Relaxed structures from a DFT study of a free-standing (111) film of 5 cation layers cut from monoclinic (P21/c) ZrO2; with 1 HCl taken up on each face per 49 Å² cell

They can include metastable forms, forms that only their symmetry keeps from distorting, and reference structures, such as a clean host or a free molecule. Many lattices were held, and may come from another functional. Learned potentials proposed many of the starting structures, and made any amorphous part.

A film (2 Cl, 2 H, 40 O and 20 Zr atoms), relaxed in r2SCAN+rVV10:
64
Lattice="7.3283 0 0 -3.1496 6.743 0 0 0 30.1" pbc="T T F"
Cl 4.028 4.422 7.013
H -1.879 5.744 7.602
O -1.181 6.139 8.175
O -0.331 1.23 8.609
O 1.621 5.494 8.564
O 3.456 1.999 8.871
Zr 5.196 0.676 9.247
Zr 1.601 1.145 9.287
Zr 3.221 4.161 9.364
Zr -0.12 4.801 9.523
O 1.286 3.24 9.821
O 5.276 4.149 9.931
O 0.022 6.628 10.374
O 3.128 5.972 10.489
O 5.464 1.611 11.056
O 1.092 1.021 11.292
O 3.274 3.412 11.457
O -0.137 4.39 11.674
Zr 5.267 3.411 11.978
Zr 1.406 2.976 12.141
Zr 6.534 0.207 12.264
Zr -0.496 6.521 12.419
O -2.383 5.53 12.721
O 1.498 6.518 12.915
O -0.491 2.197 13.119
O 2.414 1.536 13.395
O 1.822 3.973 13.884
O 4.684 3.269 14.081
O -0.434 5.652 14.38
O 3.46 6.675 14.529
Zr -2.352 5.217 14.95
Zr 1.564 5.71 14.934
Zr 6.247 2.051 15.166
Zr 2.835 2.543 15.151
O 4.351 1.085 15.571
O 0.916 2.108 15.72
O 3.127 4.49 16.02
O -1.34 3.786 16.217
O -1.931 6.224 16.706
O 0.973 5.562 16.981
O 6.313 1.241 17.185
O 2.867 2.229 17.379
Zr 0.98 1.238 17.681
Zr 4.428 0.807 17.835
Zr -0.921 4.783 17.961
Zr 2.546 4.348 18.123
O 0.621 3.37 18.426
O 4.539 4.347 18.644
O -0.609 6.738 18.809
O 2.347 6.148 19.045
O 4.682 1.786 19.612
O 0.46 1.133 19.726
O 2.535 3.61 20.17
O -0.802 4.519 20.279
Zr 0.603 2.958 20.578
Zr 4.591 3.598 20.737
Zr -1.119 6.616 20.813
Zr 5.762 0.341 20.853
O 4.355 5.76 21.228
O 6.19 2.266 21.536
O 0.813 6.529 21.492
O 1.662 1.62 21.926
H 2.36 2.016 22.499
Cl 3.781 3.338 23.087

A film (2 Cl, 2 H, 40 O and 20 Zr atoms), relaxed in r2SCAN+rVV10:
64
Lattice="7.3283 0 0 -3.1496 6.743 0 0 0 29.9" pbc="T T F"
H -1.302 5.943 7.013
Cl -0.7 3.415 7.094
O -0.908 6.251 7.834
O 1.812 5.332 8.353
O -0.225 0.769 8.516
O 3.534 2.083 8.646
Zr 5.227 0.561 9.095
Zr 1.673 1.09 9.105
Zr -0.106 4.672 9.148
Zr 3.231 4.081 9.348
O 1.274 3.134 9.688
O 5.232 4.318 9.785
O 0.05 6.588 10.088
O 2.903 5.865 10.497
O 5.584 1.648 10.805
O 1.116 0.937 11.112
O 3.304 3.295 11.283
O -0.126 4.373 11.457
Zr 5.311 3.41 11.815
Zr 1.376 2.93 11.963
Zr 6.546 0.198 12.111
Zr -0.48 6.475 12.174
O -2.393 5.498 12.543
O 1.472 6.634 12.768
O -0.474 2.214 12.943
O 2.354 1.483 13.232
O 1.876 3.991 13.642
O 4.692 3.243 13.887
O -0.422 5.576 14.149
O 3.466 6.678 14.34
Zr 1.551 5.708 14.731
Zr -2.352 5.21 14.756
Zr 2.831 2.529 14.941
Zr 6.242 2.048 14.99
O 4.341 1.077 15.392
O 0.905 2.156 15.54
O 3.124 4.49 15.815
O -1.372 3.779 16.042
O -1.899 6.244 16.485
O 0.969 5.556 16.78
O 6.317 1.224 16.989
O 2.866 2.235 17.184
Zr 0.982 1.246 17.487
Zr 4.421 0.806 17.639
Zr -0.921 4.789 17.766
Zr 2.544 4.349 17.916
O 0.614 3.372 18.232
O 4.533 4.377 18.448
O 2.539 0.003 18.612
O 2.331 6.146 18.851
O 4.692 1.8 19.404
O 0.459 1.136 19.53
O 2.535 3.606 19.967
O -0.805 4.527 20.083
Zr 0.6 2.964 20.382
Zr 4.587 3.606 20.536
Zr -1.125 6.622 20.617
Zr 5.76 0.347 20.653
O 4.349 5.767 21.036
O 6.187 2.272 21.339
O 0.808 6.543 21.29
O 1.656 1.625 21.732
H 2.357 2.021 22.302
Cl 3.779 3.342 22.887

A film (2 Cl, 2 H, 40 O and 20 Zr atoms), relaxed in r2SCAN+rVV10:
64
Lattice="7.3283 0 0 -3.1496 6.743 0 0 0 29.7" pbc="T T F"
H -1.279 5.938 7.008
Cl -0.696 3.405 7.1
O -0.884 6.248 7.828
O 1.83 5.328 8.352
O -0.205 0.756 8.514
O 3.552 2.082 8.637
Zr 5.246 0.559 9.093
Zr 1.693 1.087 9.098
Zr -0.088 4.669 9.147
Zr 3.251 4.078 9.346
O 1.291 3.13 9.684
O 5.248 4.324 9.785
O 0.067 6.589 10.085
O 2.912 5.859 10.501
O 5.611 1.652 10.797
O 1.133 0.936 11.107
O 3.324 3.278 11.279
O -0.106 4.374 11.45
Zr 5.327 3.413 11.821
Zr 1.39 2.93 11.956
Zr 6.566 0.203 12.104
Zr -0.468 6.473 12.169
O -2.376 5.498 12.539
O 1.482 6.651 12.763
O -0.458 2.223 12.942
O 2.342 1.472 13.248
O 1.913 4.002 13.62
O 4.709 3.251 13.893
O -0.399 5.544 14.134
O 3.487 6.691 14.319
Zr 1.569 5.717 14.708
Zr -2.334 5.231 14.768
Zr 2.84 2.542 14.932
Zr 6.265 2.055 14.992
O 4.347 1.082 15.382
O 0.905 2.229 15.567
O 3.125 4.522 15.807
O -1.406 3.771 16.08
O -1.837 6.3 16.453
O 0.963 5.55 16.759
O 6.352 1.122 16.938
O 2.882 2.274 17.162
Zr 0.974 1.302 17.533
Zr 4.418 0.827 17.597
Zr -0.886 4.843 17.743
Zr 2.506 4.359 17.88
O 0.612 3.398 18.25
O 4.51 4.494 18.421
O 2.522 0.094 18.593
O 2.222 6.12 18.904
O 4.921 1.913 19.201
O 0.439 1.185 19.616
O 2.587 3.448 19.914
O -0.785 4.644 20.016
Zr 4.583 3.697 20.355
Zr 5.737 0.473 20.608
Zr 0.594 3.105 20.552
Zr -1.187 6.687 20.602
O 4.282 5.692 21.063
O 3.86 0.274 21.189
O 6.004 2.447 21.35
O 1.39 1.526 21.872
Cl 1.204 4.369 22.599
H 1.786 1.835 22.692
